Relaxed point defects in InGa3Sb3As (Pmn21)

Each is one defect in a periodic cell, named by the atoms that it adds and removes. Nearby atoms may have rearranged, and its site needn't be the most stable one. Unless it was free, the lattice is the bulk crystal's, which may come from another functional.

One As vacancy (As5Ga18In6Sb18, charge -3, atomic moments summing to 1.1 μB), relaxed in r2SCAN:
47
Lattice="0 7.4882 -7.1131 8.6117 0 -7.1131 -8.6117 -7.4882 -7.1131" pbc="T T T"
Sb -0.029 -1.052 -18.441
Ga -0.058 1.444 -16.951
As -0.01 -6.083 -15.159
Sb 6.389 4.961 -15.174
Sb 2.12 -2.462 -15.094
Sb -2.115 -2.432 -15.107
Sb -4.272 1.22 -14.953
Sb 4.292 1.18 -15.007
Ga -1.614 2.18 -14.669
Ga 1.64 2.125 -14.534
In 0.054 -0.444 -14.418
Ga -2.068 -4.966 -14.25
Ga -4.288 -1.296 -14.106
Sb -2.022 2.481 -11.777
As 4.322 -1.434 -11.65
Sb 2.035 2.497 -11.721
Sb -1.981 -5.022 -11.58
As -4.325 -1.414 -11.602
Sb 6.516 2.517 -11.597
As 4.304 6.074 -11.594
Sb 1.965 -5.025 -11.514
Sb 0.007 -1.143 -11.516
Ga -2.223 -2.49 -10.755
In -4.291 -6.377 -10.68
Ga -6.403 -2.45 -10.662
Ga 2.237 -2.488 -10.74
In -4.27 1.122 -10.74
In 4.245 1.073 -10.742
Ga 2.238 4.967 -10.746
Ga 6.383 5.02 -10.67
Ga -0.002 1.327 -10.522
Sb 2.21 -2.66 -8.051
Sb -2.208 -2.632 -8.072
As 0.008 1.416 -8.036
Sb 2.241 4.964 -8.048
Sb 4.304 1.158 -7.893
In -0.001 -1.113 -7.231
Ga -2.083 2.459 -7.172
Ga 2.066 2.476 -7.158
Ga -6.57 -4.982 -7.118
Ga -4.282 -1.344 -7.06
In -0.001 6.417 -7.082
Ga 4.259 -1.362 -6.982
Sb 2.068 2.534 -4.482
Sb 0.004 -1.178 -4.359
Ga -2.218 -2.534 -3.669
Ga -0.005 1.313 -3.416

One As vacancy (As5Ga18In6Sb18, charge +1), loosely relaxed in r2SCAN:
47
Lattice="0 7.4882 -7.1131 8.6117 0 -7.1131 -8.6117 -7.4882 -7.1131" pbc="T T T"
Sb 0.029 -1.306 -18.535
Ga 0.068 1.143 -17.535
Sb 6.374 4.949 -15.156
As -0.036 -6.097 -15.147
Sb 2.112 -2.461 -15.112
Sb -2.081 -2.395 -15.106
Sb -4.493 1.12 -14.991
Sb 4.36 1.167 -15.028
In 0.092 -0.402 -14.641
Ga 2.09 2.397 -14.331
Ga -2.044 -4.972 -14.225
Ga -4.289 -1.374 -14.083
Sb 0.028 -1.112 -11.68
Sb 2.096 2.524 -11.653
As -4.298 -1.465 -11.604
As 4.323 -1.446 -11.639
Sb -2.02 2.496 -11.594
Sb 6.543 2.488 -11.6
As 4.322 6.066 -11.588
Sb -1.997 -5.022 -11.509
Sb 2.074 -5.017 -11.515
Ga -2.166 -2.46 -10.828
Ga 2.217 -2.451 -10.788
In -4.3 -6.401 -10.717
Ga -6.312 -2.556 -10.651
In -4.256 1.035 -10.738
In 4.313 1.042 -10.734
Ga 2.255 5.025 -10.729
Ga 6.36 4.962 -10.662
Ga 0.086 1.262 -10.527
Sb 2.176 -2.559 -8.105
Sb -2.229 -2.451 -8.144
As 0.016 1.364 -8.052
Sb 2.244 4.919 -8.057
Sb 4.318 1.159 -7.889
Ga 2.057 2.442 -7.167
In 0.007 6.393 -7.16
Ga -6.691 -4.97 -7.083
In 0 -1.1 -7.111
Ga -2.023 2.484 -7.146
Ga -2.543 -4.809 -7.046
Ga 4.28 -1.359 -6.958
Ga -4.343 -1.323 -7.016
Sb 2.069 2.484 -4.5
Sb 0 -1.184 -4.296
Ga -2.232 -2.487 -3.611
Ga 0.008 1.309 -3.401

One As vacancy (As5Ga18In6Sb18, charge -1), loosely relaxed in r2SCAN:
47
Lattice="0 7.4882 -7.1131 8.6117 0 -7.1131 -8.6117 -7.4882 -7.1131" pbc="T T T"
Sb -0.071 -1.03 -18.4
Ga -0.292 1.457 -17.079
As -0.012 -6.09 -15.162
Sb 6.415 4.921 -15.188
Sb 2.154 -2.491 -15.088
Sb -2.025 -2.312 -15.072
Sb 4.431 1.104 -15.034
Sb -4.358 1.215 -14.976
Ga -1.837 2.269 -14.823
In 0.285 -0.391 -14.36
Ga -2.043 -4.934 -14.303
Ga 1.946 2.042 -14.345
Ga -4.277 -1.293 -14.111
Sb -1.996 2.455 -11.894
Sb -2.119 -4.958 -11.634
As 4.327 -1.473 -11.632
As -4.369 -1.394 -11.612
Sb 2.062 2.499 -11.64
Sb 6.496 2.533 -11.559
As 4.3 6.084 -11.588
Sb 0.021 -1.127 -11.525
Sb 1.903 -5.056 -11.413
Ga -2.26 -2.435 -10.814
In -4.267 1.128 -10.783
In -4.39 -6.362 -10.713
Ga 2.231 -2.506 -10.729
Ga -6.431 -2.436 -10.657
In 4.265 1.034 -10.72
Ga 2.241 5.005 -10.738
Ga 6.36 5.038 -10.629
Ga -0.022 1.33 -10.522
Sb -2.169 -2.577 -8.138
Sb 2.202 -2.753 -8.041
As 0.028 1.383 -8.038
Sb 2.249 4.965 -8.044
Sb 4.312 1.131 -7.885
In 0.049 -1.136 -7.202
Ga 2.079 2.47 -7.179
Ga -2.022 2.46 -7.119
In -0.004 6.422 -7.076
Ga -6.649 -4.987 -7.038
Ga -4.254 -1.401 -7.03
Ga 4.279 -1.418 -6.978
Sb 2.005 2.57 -4.507
Sb 0.006 -1.172 -4.352
Ga -2.191 -2.564 -3.706
Ga -0.022 1.32 -3.424

One As vacancy (As5Ga18In6Sb18, charge -2, atomic moments summing to 0.6 μB), loosely relaxed in r2SCAN:
47
Lattice="0 7.4882 -7.1131 8.6117 0 -7.1131 -8.6117 -7.4882 -7.1131" pbc="T T T"
Sb -0.038 -1.059 -18.468
Ga -0.137 1.429 -17.101
As -0.014 -6.08 -15.176
Sb 6.392 4.944 -15.167
Sb 2.094 -2.424 -15.099
Sb -2.042 -2.31 -15.096
Sb 4.402 1.097 -15.01
Sb -4.338 1.235 -14.976
Ga -1.721 2.141 -14.671
In 0.168 -0.276 -14.381
Ga 1.893 2.047 -14.37
Ga -2.043 -4.923 -14.291
Ga -4.287 -1.272 -14.118
Sb -2.037 2.487 -11.779
Sb -2.047 -4.992 -11.629
As 4.314 -1.458 -11.637
As -4.344 -1.399 -11.612
Sb 2.039 2.503 -11.648
Sb 6.498 2.53 -11.568
As 4.299 6.081 -11.591
Sb 1.943 -5.033 -11.522
Sb 0.003 -1.116 -11.526
Ga -2.245 -2.471 -10.793
Ga 2.219 -2.504 -10.751
In -4.285 1.13 -10.751
In -4.33 -6.366 -10.7
Ga -6.411 -2.439 -10.666
In 4.25 1.047 -10.731
Ga 2.239 4.999 -10.737
Ga 6.379 5.042 -10.655
Ga -0.033 1.335 -10.496
Sb -2.183 -2.678 -8.108
Sb 2.18 -2.747 -8.052
Sb 2.249 4.956 -8.052
As 0.021 1.375 -8.014
Sb 4.306 1.142 -7.892
In -0.003 -1.156 -7.204
Ga 2.074 2.467 -7.163
Ga -6.612 -4.957 -7.12
Ga -2.041 2.464 -7.132
In 0.004 6.419 -7.1
Ga -4.26 -1.421 -7.048
Ga 4.252 -1.403 -6.976
Sb 2.045 2.553 -4.492
Sb -0.007 -1.179 -4.347
Ga -2.225 -2.544 -3.653
Ga -0.014 1.321 -3.431

One As vacancy (As5Ga18In6Sb18, charge -4, atomic moments summing to 0.6 μB), loosely relaxed in r2SCAN:
47
Lattice="0 7.4882 -7.1131 8.6117 0 -7.1131 -8.6117 -7.4882 -7.1131" pbc="T T T"
Sb -0.009 -1.067 -18.496
Ga 0.045 1.423 -16.91
As 0.016 -6.089 -15.187
Sb 6.369 4.976 -15.162
Sb 2.138 -2.469 -15.126
Sb -2.118 -2.431 -15.133
Sb -4.184 1.244 -14.971
Sb 4.183 1.202 -14.965
Ga 1.432 2.139 -14.538
Ga -1.422 2.197 -14.533
In 0.051 -0.5 -14.422
Ga -2.032 -4.966 -14.237
Ga -4.273 -1.26 -14.112
As 4.307 -1.425 -11.651
Sb -2.078 2.487 -11.701
Sb 2.003 2.494 -11.715
Sb -1.916 -5.042 -11.572
Sb 1.957 -5.018 -11.609
As -4.313 -1.4 -11.606
Sb 6.508 2.505 -11.602
As 4.302 6.062 -11.601
Sb -0.012 -1.131 -11.498
Ga 2.222 -2.497 -10.769
In -4.235 -6.385 -10.689
Ga -2.225 -2.507 -10.743
Ga -6.393 -2.447 -10.693
In -4.322 1.141 -10.693
In 4.221 1.079 -10.741
Ga 2.231 4.957 -10.74
Ga 6.407 5.019 -10.702
Ga -0.03 1.347 -10.488
Sb 2.183 -2.657 -8.067
Sb -2.217 -2.649 -8.051
Sb 2.26 4.976 -8.053
As -0.008 1.435 -8.01
Sb 4.316 1.166 -7.891
Ga -6.497 -5.004 -7.177
In -0.024 -1.105 -7.244
Ga -2.14 2.453 -7.181
Ga 2.074 2.487 -7.15
Ga -4.281 -1.327 -7.073
In 0.002 6.406 -7.102
Ga 4.231 -1.356 -6.983
Sb 2.1 2.519 -4.477
Sb -0.013 -1.2 -4.367
Ga -2.255 -2.539 -3.63
Ga 0.001 1.298 -3.439

One Sb vacancy (As6Ga18In6Sb17, charge +3), relaxed in r2SCAN:
47
Lattice="0 7.4882 -7.1131 8.6117 0 -7.1131 -8.6117 -7.4882 -7.1131" pbc="T T T"
Sb -0.067 -1.126 -18.531
Ga -0.007 1.364 -17.577
As 0.001 -6.098 -15.198
Sb 6.404 4.992 -15.155
Sb -2.319 -2.565 -15.14
As -0.01 1.477 -15.116
Sb -4.309 1.175 -15.007
Sb 4.321 1.181 -14.954
In -0.024 -1.098 -14.809
Ga -2.067 -5.054 -14.336
Ga -2.111 2.495 -14.288
Ga 2.078 2.469 -14.269
Ga -4.367 -1.291 -14.111
Sb -2.055 -5.032 -11.669
Sb 2.057 -5.042 -11.653
As -4.46 -1.404 -11.639
As 4.438 -1.362 -11.633
Sb -2.149 2.5 -11.632
Sb 2.139 2.522 -11.621
Sb 6.538 2.528 -11.591
As 4.301 6.096 -11.597
In -4.336 -6.401 -10.714
Ga -6.482 -2.483 -10.701
Ga 2.26 5.039 -10.737
Ga 6.342 5.011 -10.715
Ga -2.775 -2.785 -10.644
Ga 2.802 -2.785 -10.602
In -4.327 1.031 -10.64
In 4.346 1.093 -10.637
Ga 0.001 1.849 -10.378
Sb -2.23 -2.521 -8.099
Sb 2.295 -2.548 -8.051
Sb 2.215 4.973 -8.073
Sb -6.316 -2.547 -8.016
As 0 1.461 -7.998
Sb 4.288 1.163 -7.848
In 0.03 -1.074 -7.275
Ga -6.568 -5.04 -7.213
Ga -2.084 2.529 -7.13
Ga 2.078 2.52 -7.137
In 0.011 6.427 -7.144
Ga -4.267 -1.291 -6.98
Ga 4.335 -1.304 -6.946
Sb 2.048 2.53 -4.484
Sb 0.034 -1.187 -4.422
Ga -2.148 -2.467 -3.6
Ga 0 1.293 -3.449

One Sb vacancy (As6Ga18In6Sb17, charge -3), loosely relaxed in r2SCAN:
47
Lattice="0 7.4882 -7.1131 8.6117 0 -7.1131 -8.6117 -7.4882 -7.1131" pbc="T T T"
Sb 0.002 -1.112 -18.559
Ga 0.029 1.402 -17.655
As 0.009 1.524 -15.185
Sb 6.363 4.985 -15.177
As -0.015 -6.027 -15.111
Sb -2.174 -2.417 -15.141
Sb 2.182 -2.438 -15.139
Sb -4.303 1.227 -14.975
Sb 4.299 1.227 -15
Ga -2.097 -4.917 -14.25
Ga -2.069 2.562 -14.159
Ga 2.086 2.562 -14.18
Ga -4.317 -1.279 -14.084
In 0.009 -0.883 -14.079
Sb -2.068 -4.854 -11.575
Sb 2.112 -4.866 -11.581
As -4.309 -1.329 -11.588
As 4.322 -1.35 -11.564
Sb 6.543 2.573 -11.588
As 4.278 6.1 -11.599
Ga 0.003 -1.367 -11.494
Sb 1.76 2.349 -11.541
Sb -1.745 2.426 -11.519
In -4.182 1.224 -10.753
In 4.218 1.202 -10.772
Ga 2.199 4.903 -10.778
In -4.304 -6.355 -10.702
Ga -6.353 -2.398 -10.693
Ga -2.167 -2.269 -10.68
Ga 2.17 -2.296 -10.72
Ga 6.371 5.07 -10.708
As -0.016 1.445 -8.232
Sb 2.24 4.973 -8.069
Sb -2.256 -2.462 -8.005
Sb 2.221 -2.455 -8.03
Sb 4.298 1.249 -7.893
Ga -2.001 2.472 -7.163
Ga 1.956 2.475 -7.157
In -0.007 6.425 -7.178
Ga -6.555 -4.936 -7.136
In -0.019 -0.948 -7.145
Ga 4.304 -1.247 -6.985
Ga -4.331 -1.251 -6.939
Sb 2.058 2.585 -4.465
Sb -0.01 -1.128 -4.296
Ga -2.236 -2.537 -3.664
Ga -0.007 1.373 -3.366

One Sb vacancy (As6Ga18In6Sb17, charge +1), relaxed in r2SCAN:
47
Lattice="0 7.4882 -7.1131 8.6117 0 -7.1131 -8.6117 -7.4882 -7.1131" pbc="T T T"
Sb 0.054 -1.209 -18.543
Ga 0.546 1.289 -17.661
As -0.014 -6.147 -15.182
Sb 2.232 -2.492 -15.173
As 0.066 1.432 -15.183
Sb 6.378 4.967 -15.161
Sb -2.224 -2.522 -15.14
Sb 4.296 1.179 -15.07
Sb -4.224 1.099 -14.978
In -0.01 -1.046 -14.289
Ga -2.036 2.505 -14.256
Ga -2.028 -4.989 -14.22
Ga 2.099 2.421 -14.198
Ga -4.324 -1.386 -14.027
Sb -1.761 -5.035 -11.559
As -4.34 -1.365 -11.566
As 4.314 -1.396 -11.632
Sb -2.396 2.461 -11.593
Sb 1.97 2.523 -11.557
Sb 6.541 2.513 -11.616
As 4.339 6.065 -11.589
Sb -0.068 -1.108 -11.458
Ga -6.338 -2.556 -10.774
In -5.064 1.226 -10.785
In -4.14 -6.407 -10.727
Ga -2.257 -2.508 -10.738
In 4.274 1.122 -10.689
Ga 2.269 5.017 -10.716
Ga 6.399 5.007 -10.699
Ga 2.242 -2.019 -10.548
Ga -0.191 1.395 -10.508
Sb -2.237 -2.523 -8.059
Sb 2.25 4.933 -8.057
Sb 2.238 -2.544 -7.98
As -0.022 1.405 -8.037
Sb 4.348 1.173 -7.854
Ga -6.494 -5.06 -7.664
In -0.022 -1.079 -7.155
Ga -2.087 2.485 -7.174
Ga 2.068 2.451 -7.188
In 0.024 6.348 -7.139
Ga -4.305 -1.281 -7.01
Ga 4.325 -1.305 -6.957
Sb 2.137 2.438 -4.516
Sb -0.014 -1.241 -4.328
Ga -2.257 -2.534 -3.599
Ga 0.016 1.259 -3.46

One Sb vacancy (As6Ga18In6Sb17, charge -1), relaxed in r2SCAN:
47
Lattice="0 7.4882 -7.1131 8.6117 0 -7.1131 -8.6117 -7.4882 -7.1131" pbc="T T T"
Sb 0.085 -1.213 -18.588
Ga 0.714 1.318 -17.835
As 0.071 1.455 -15.302
As 0.06 -6.074 -15.156
Sb 6.392 4.965 -15.174
Sb -2.2 -2.528 -15.138
Sb 4.315 1.188 -15.046
Sb -4.42 1.235 -14.891
In 0.094 -1.04 -14.421
Ga -2.013 -5.045 -14.257
Ga -2.084 2.449 -14.327
Ga 2.071 2.422 -14.238
Ga -4.276 -1.285 -14.088
Ga 1.831 -4.971 -13.584
As 4.309 -1.395 -11.68
Sb -1.731 -5.092 -11.574
As -4.307 -1.427 -11.605
Sb -2.386 2.448 -11.628
Sb 1.971 2.541 -11.583
Sb 6.565 2.515 -11.614
As 4.324 6.098 -11.592
Sb -0.073 -1.117 -11.546
Ga -2.23 -2.56 -10.774
In -4.992 1.121 -10.769
Ga -6.317 -2.583 -10.747
In 4.275 1.125 -10.733
Ga 2.247 5.039 -10.717
Ga 6.394 5.027 -10.699
In -4.155 -6.379 -10.626
Ga 2.224 -2.066 -10.635
Ga -0.181 1.378 -10.55
Sb -2.243 -2.529 -8.082
As -0.012 1.402 -8.071
Sb 2.268 4.956 -8.056
Sb -6.378 -2.681 -8.044
Sb 2.239 -2.545 -8.029
Sb 4.33 1.177 -7.895
In -0.03 -1.088 -7.185
Ga -2.07 2.479 -7.17
Ga 2.07 2.463 -7.2
In 0.02 6.417 -7.193
Ga -4.376 -1.298 -7.085
Ga 4.324 -1.299 -6.977
Sb 2.136 2.419 -4.533
Sb -0.033 -1.208 -4.346
Ga -2.27 -2.536 -3.628
Ga 0.024 1.288 -3.4

One Sb vacancy (As6Ga18In6Sb17, charge +2, atomic moments summing to 0.4 μB), loosely relaxed in r2SCAN:
47
Lattice="0 7.4882 -7.1131 8.6117 0 -7.1131 -8.6117 -7.4882 -7.1131" pbc="T T T"
Sb -0.034 -1.142 -18.554
Ga -0.015 1.301 -17.577
As -0.002 -6.074 -15.189
Sb 6.398 4.989 -15.171
Sb -2.234 -2.509 -15.139
Sb 2.181 -2.491 -15.1
As -0.013 1.416 -15.115
Sb -4.315 1.176 -15.015
Sb 4.305 1.199 -14.983
Ga -2.074 -4.999 -14.343
Ga -2.091 2.5 -14.333
Ga 2.047 2.491 -14.316
Ga -4.349 -1.313 -14.132
In -0.052 -1.054 -14.047
Sb -2.044 -5.035 -11.671
Sb 2.026 -5.05 -11.658
As 4.447 -1.375 -11.673
Sb -2.147 2.514 -11.672
Sb 2.134 2.496 -11.661
As -4.437 -1.408 -11.645
Sb 6.553 2.528 -11.619
As 4.312 6.08 -11.61
In -4.341 -6.397 -10.724
Ga -2.67 -2.725 -10.68
Ga -6.47 -2.484 -10.67
In -4.33 1.058 -10.681
In 4.352 1.089 -10.675
Ga 2.266 4.999 -10.737
Ga 6.389 5.014 -10.721
Ga 2.802 -2.793 -10.609
Ga -0.009 1.646 -10.509
Sb -2.225 -2.497 -8.112
Sb 2.263 -2.51 -8.06
As -0.007 1.424 -8.074
Sb 2.205 4.973 -8.083
Sb 4.296 1.183 -7.869
Ga -6.56 -4.996 -7.222
In 0.002 -1.06 -7.197
Ga -2.081 2.516 -7.179
Ga 2.057 2.513 -7.179
In 0.004 6.438 -7.16
Ga -4.314 -1.295 -7.036
Ga 4.328 -1.287 -6.971
Sb 2.042 2.532 -4.501
Sb 0.04 -1.188 -4.369
Ga -2.146 -2.485 -3.599
Ga 0.002 1.303 -3.434

One Sb vacancy (As6Ga18In6Sb17, charge -2, atomic moments summing to 0.5 μB), loosely relaxed in r2SCAN:
47
Lattice="0 7.4882 -7.1131 8.6117 0 -7.1131 -8.6117 -7.4882 -7.1131" pbc="T T T"
Sb -0.013 -1.125 -18.558
Ga 0.028 1.39 -17.676
As -0.006 1.513 -15.207
Sb 6.372 4.993 -15.168
As -0.009 -6.022 -15.109
Sb -2.172 -2.424 -15.136
Sb 2.189 -2.431 -15.134
Sb -4.299 1.232 -14.962
Sb 4.312 1.242 -14.965
Ga -2.084 -4.921 -14.25
Ga -2.065 2.574 -14.181
Ga 2.045 2.57 -14.246
Ga -4.305 -1.274 -14.078
In 0.009 -0.887 -14.103
Sb -2.08 -4.868 -11.581
Sb 2.129 -4.885 -11.591
As 4.332 -1.384 -11.571
As -4.302 -1.343 -11.584
Sb 1.746 2.441 -11.583
Sb 6.486 2.562 -11.601
As 4.267 6.097 -11.591
Ga 0.001 -1.396 -11.51
Sb -1.695 2.436 -11.542
In -4.313 -6.358 -10.689
Ga -6.365 -2.396 -10.691
Ga -2.173 -2.298 -10.689
Ga 2.171 -2.323 -10.733
In 4.173 1.147 -10.723
In -4.176 1.186 -10.718
Ga 2.176 4.976 -10.735
Ga 6.357 5.059 -10.706
As 0.029 1.437 -8.238
Sb -2.239 -2.449 -8.013
Sb 2.22 -2.441 -8.036
Sb 2.243 4.982 -8.04
Sb 4.3 1.243 -7.863
Ga -1.973 2.484 -7.185
In -0.005 6.436 -7.171
Ga -6.548 -4.934 -7.144
In -0.01 -0.946 -7.141
Ga 1.971 2.48 -7.142
Ga 4.303 -1.258 -6.975
Ga -4.318 -1.256 -6.946
Sb 2.045 2.586 -4.456
Sb -0.017 -1.099 -4.3
Ga -2.208 -2.527 -3.647
Ga -0.035 1.392 -3.362

One Ga vacancy (As6Ga17In6Sb18, charge -3), relaxed in r2SCAN:
47
Lattice="0 7.4882 -7.1131 8.6117 0 -7.1131 -8.6117 -7.4882 -7.1131" pbc="T T T"
Sb -0.031 -0.933 -18.449
As -0.016 1.467 -15.366
As 0.021 -6.072 -15.155
Sb -2.197 -2.52 -15.173
Sb 2.188 -2.504 -15.202
Sb 6.388 4.992 -15.157
Sb -4.293 1.2 -15.005
Sb 4.248 1.202 -15.027
In -0.008 -0.93 -14.291
Ga -1.982 2.445 -14.257
Ga 1.931 2.461 -14.261
Ga -2.04 -4.976 -14.159
Ga -4.287 -1.295 -14.093
As -4.325 -1.42 -11.603
As 4.306 -1.431 -11.645
Sb -2.11 2.497 -11.578
Sb 2.074 2.523 -11.579
Sb 6.54 2.485 -11.614
As 4.335 6.076 -11.575
Sb -1.726 -5.133 -11.513
Sb 1.752 -5.084 -11.538
Sb -0.005 -1.2 -11.435
In -4.148 -6.339 -10.755
Ga -2.248 -2.614 -10.807
Ga 2.252 -2.594 -10.799
Ga -6.472 -2.442 -10.803
In -4.461 1.141 -10.79
Ga 6.477 5.018 -10.77
In 4.306 1.051 -10.7
Ga 2.272 5.016 -10.697
Ga -0.012 1.3 -10.529
Sb -2.253 -2.552 -8.086
Sb 2.24 -2.545 -8.079
As -0.012 1.407 -8.042
Sb 2.222 4.976 -8.028
Sb 4.339 1.174 -7.862
In -0.017 -1.107 -7.188
Ga -2.108 2.48 -7.181
Ga 2.062 2.472 -7.155
Ga -6.529 -4.966 -7.071
Ga -4.326 -1.299 -7.035
Ga 4.277 -1.318 -6.951
In -0.002 6.425 -7.034
Sb 2.118 2.488 -4.484
Sb 0.008 -1.192 -4.331
Ga -2.244 -2.49 -3.616
Ga 0.031 1.308 -3.402

One Ga vacancy (As6Ga17In6Sb18, charge -2, atomic moments summing to 0.5 μB), relaxed in r2SCAN:
47
Lattice="0 7.4882 -7.1131 8.6117 0 -7.1131 -8.6117 -7.4882 -7.1131" pbc="T T T"
Sb 0.037 -0.952 -18.475
As -0.014 1.469 -15.384
As -0.002 -6.09 -15.183
Sb -2.192 -2.513 -15.176
Sb 2.186 -2.509 -15.185
Sb 6.388 4.976 -15.153
Sb -4.284 1.201 -14.993
Sb 4.242 1.184 -15.004
In -0.007 -0.926 -14.298
Ga -1.968 2.448 -14.251
Ga -2.035 -4.974 -14.168
Ga 1.931 2.445 -14.248
Ga -4.282 -1.303 -14.096
Sb 1.76 -5.084 -11.585
As 4.268 -1.451 -11.627
As -4.314 -1.431 -11.606
Sb -2.145 2.499 -11.577
Sb 2.062 2.531 -11.574
Sb 6.544 2.508 -11.617
As 4.346 6.09 -11.592
Sb -1.678 -5.095 -11.522
Sb -0.032 -1.171 -11.445
Ga -2.251 -2.596 -10.794
Ga 2.181 -2.559 -10.754
Ga -6.436 -2.459 -10.781
In -4.473 1.101 -10.752
Ga 6.472 5.055 -10.755
In -4.126 -6.338 -10.737
In 4.301 1.062 -10.701
Ga 2.274 5.032 -10.699
Ga -0.029 1.323 -10.516
Sb -2.255 -2.553 -8.08
Sb 2.233 -2.553 -8.056
As -0.008 1.406 -8.037
Sb 2.235 4.972 -8.038
Sb 4.342 1.178 -7.864
In -0.021 -1.107 -7.186
Ga -2.106 2.467 -7.178
Ga 2.068 2.47 -7.16
Ga -6.556 -4.998 -7.127
In 0.008 6.408 -7.059
Ga -4.328 -1.319 -7.013
Ga 4.288 -1.318 -6.964
Sb 2.137 2.489 -4.49
Sb -0.003 -1.193 -4.337
Ga -2.259 -2.485 -3.605
Ga 0.035 1.312 -3.426

One In vacancy (As6Ga18In5Sb18, charge -3), relaxed in r2SCAN:
47
Lattice="0 7.4882 -7.1131 8.6117 0 -7.1131 -8.6117 -7.4882 -7.1131" pbc="T T T"
Sb -0.009 -1.192 -18.545
Ga 0.006 1.31 -17.626
As -0.009 -6.072 -15.164
Sb -2.228 -2.521 -15.168
Sb 2.271 -2.52 -15.157
Sb 6.332 4.98 -15.174
As 0.016 1.413 -15.145
Sb -4.291 1.176 -14.994
Sb 4.342 1.162 -14.956
Ga -2.099 -5.02 -14.281
Ga -2.068 2.597 -14.319
Ga 2.098 2.585 -14.342
In 0.023 -1.076 -14.235
Ga -4.323 -1.316 -14.074
Sb 6.561 2.497 -11.654
Sb -2.083 -4.97 -11.596
Sb 2.08 -4.963 -11.591
As -4.283 -1.424 -11.583
As 4.326 -1.439 -11.608
Sb -2.053 2.527 -11.62
Sb 2.053 2.536 -11.637
As 4.265 6.058 -11.638
Sb 0.009 -1.182 -11.406
Ga 2.133 5.064 -10.759
In -4.33 -6.424 -10.732
Ga -6.354 -2.503 -10.723
In -4.277 1.091 -10.68
In 4.299 1.082 -10.748
Ga 6.339 4.983 -10.746
Ga -2.231 -2.491 -10.579
Ga 2.287 -2.478 -10.593
Ga 0.016 1.342 -10.441
Sb 2.225 4.968 -8.067
Sb 1.9 -2.382 -7.957
As 0.013 1.15 -7.981
Sb -1.898 -2.376 -7.94
Sb 4.271 1.171 -7.892
Ga -1.947 2.462 -7.256
Ga -6.554 -5.009 -7.159
Ga 1.939 2.461 -7.24
In -0.031 6.404 -7.171
Ga -4.169 -1.383 -7.006
Ga 4.162 -1.367 -7.046
Sb -0.012 -1.148 -4.644
Sb 2.037 2.502 -4.53
Ga -2.133 -2.424 -3.632
Ga -0.005 1.206 -3.441

One In vacancy (As6Ga18In5Sb18, charge -2, atomic moments summing to 0.6 μB), relaxed in r2SCAN:
47
Lattice="0 7.4882 -7.1131 8.6117 0 -7.1131 -8.6117 -7.4882 -7.1131" pbc="T T T"
Sb -0.013 -1.187 -18.541
Ga 0.008 1.315 -17.628
As -0.002 -6.073 -15.167
Sb -2.218 -2.528 -15.172
As 0.041 1.402 -15.152
Sb 6.322 4.983 -15.18
Sb -4.278 1.178 -15.005
Sb 4.335 1.179 -14.968
Ga -2.09 -5.024 -14.27
Ga -2.022 2.536 -14.286
Ga 2.103 2.584 -14.329
In 0.04 -1.092 -14.247
Ga -4.312 -1.33 -14.079
Sb 6.559 2.502 -11.65
Sb -2.082 -4.971 -11.59
Sb 2.076 -4.956 -11.6
As -4.286 -1.418 -11.592
As 4.328 -1.431 -11.595
Sb -2.053 2.533 -11.61
Sb 2.055 2.54 -11.628
As 4.261 6.057 -11.634
Sb 0.018 -1.178 -11.419
Ga 2.12 5.071 -10.752
In -4.337 -6.42 -10.738
Ga -6.357 -2.496 -10.727
In -4.293 1.096 -10.691
In 4.299 1.091 -10.738
Ga 6.334 4.989 -10.745
Ga -2.232 -2.48 -10.61
Ga 2.275 -2.479 -10.596
Ga 0.01 1.339 -10.453
Sb 2.219 4.964 -8.062
Sb -6.301 -2.522 -8.05
Sb -1.936 -2.423 -7.969
Sb 1.88 -2.386 -7.962
As -0.014 1.182 -7.997
Sb 4.273 1.164 -7.886
Ga -6.542 -5.017 -7.162
Ga 1.954 2.44 -7.218
Ga -1.967 2.47 -7.239
In -0.037 6.402 -7.162
Ga 4.149 -1.37 -7.03
Ga -4.158 -1.346 -6.981
Sb -0.004 -1.138 -4.666
Sb 2.03 2.5 -4.524
Ga -2.136 -2.41 -3.634
Ga -0.014 1.206 -3.436

One interstitial As atom (As7Ga18In6Sb18, charge +1), loosely relaxed in r2SCAN:
49
Lattice="0 7.4882 -7.1131 8.6117 0 -7.1131 -8.6117 -7.4882 -7.1131" pbc="T T T"
Sb 2.006 1.477 -19.071
Sb 0.026 -1.228 -18.426
Ga -0.055 1.303 -17.527
As -0.096 -6.142 -15.249
Sb -2.254 -2.53 -15.181
Sb 6.398 5.025 -15.163
Sb -4.201 1.09 -15.086
As -0.017 1.446 -15.094
Sb 2.213 -2.522 -14.963
Sb 4.282 1.271 -15.02
Ga -2.074 -4.985 -14.285
Ga -2.098 2.544 -14.255
Ga 2.036 2.557 -14.3
In -0.09 -1.044 -14.229
Ga -4.312 -1.352 -14.055
As 3.183 -3.669 -12.511
Sb 6.569 2.59 -11.67
As 4.308 6.055 -11.666
Sb -2.011 -4.986 -11.629
As -4.214 -1.569 -11.576
As 4.418 -1.102 -11.575
Sb -2.182 2.631 -11.607
Sb 2.035 2.596 -11.632
Sb -0.096 -1.036 -11.427
Ga 2.247 -2.105 -10.854
In -4.238 -6.449 -10.798
Ga -6.296 -2.566 -10.689
Ga -2.166 -2.552 -10.672
In -4.187 0.913 -10.677
In 4.332 1.349 -10.65
Ga 6.358 5.01 -10.734
Ga 2.244 5.066 -10.73
Ga -0.067 1.458 -10.533
Sb 2.223 -2.508 -8.2
As 0 1.457 -8.054
Sb 2.225 4.999 -8.053
Sb -2.249 -2.475 -8.028
Sb 4.286 1.21 -7.85
Ga -6.549 -5.257 -7.437
In 0.029 -1.045 -7.218
Ga -2.072 2.542 -7.214
Ga 2.046 2.533 -7.152
In 0.018 6.409 -7.067
Ga 4.266 -1.316 -7.039
Ga -4.261 -1.165 -6.937
Sb 2.093 2.461 -4.472
Sb 0.011 -1.163 -4.39
Ga -2.232 -2.355 -3.594
Ga -0.034 1.295 -3.489
